Relaxed structures: NaMgP

In NaMgP, every Mg atom was replaced by Zn or Sr. Each began in the structure of NaMgP, and the atoms and the lattice relaxed within its symmetry.

NaMgP (P4/nmm), relaxed in r2SCAN (VASP):
{"group": "P4/nmm", "origin": 2, "cell": {"a": 4.292, "c": 6.887}, "sites": [["Mg", "2a", 0.25, 0.75, 0], ["Na", "2c", 0.25, 0.25, 0.6302], ["P", "2c", 0.25, 0.25, 0.2104]]}

NaMgP (P4/nmm), relaxed in PBEsol (VASP):
{"group": "P4/nmm", "origin": 2, "cell": {"a": 4.283, "c": 6.899}, "sites": [["Mg", "2a", 0.25, 0.75, 0], ["Na", "2c", 0.25, 0.25, 0.6301], ["P", "2c", 0.25, 0.25, 0.2121]]}

NaZnP (P4/nmm), relaxed in r2SCAN (VASP):
{"group": "P4/nmm", "origin": 2, "cell": {"a": 4.028, "c": 6.838}, "sites": [["Na", "2c", 0.25, 0.25, 0.644], ["P", "2c", 0.25, 0.25, 0.2121], ["Zn", "2a", 0.25, 0.75, 0]]}

NaSrP (P4/nmm), unstable to distortion according to a learned potential, relaxed in PBEsol (VASP):
{"group": "P4/nmm", "origin": 2, "cell": {"a": 5.842, "c": 5.641}, "sites": [["Na", "2c", 0.25, 0.25, 0.6074], ["P", "2c", 0.25, 0.25, 0.1314], ["Sr", "2a", 0.25, 0.75, 0]]}
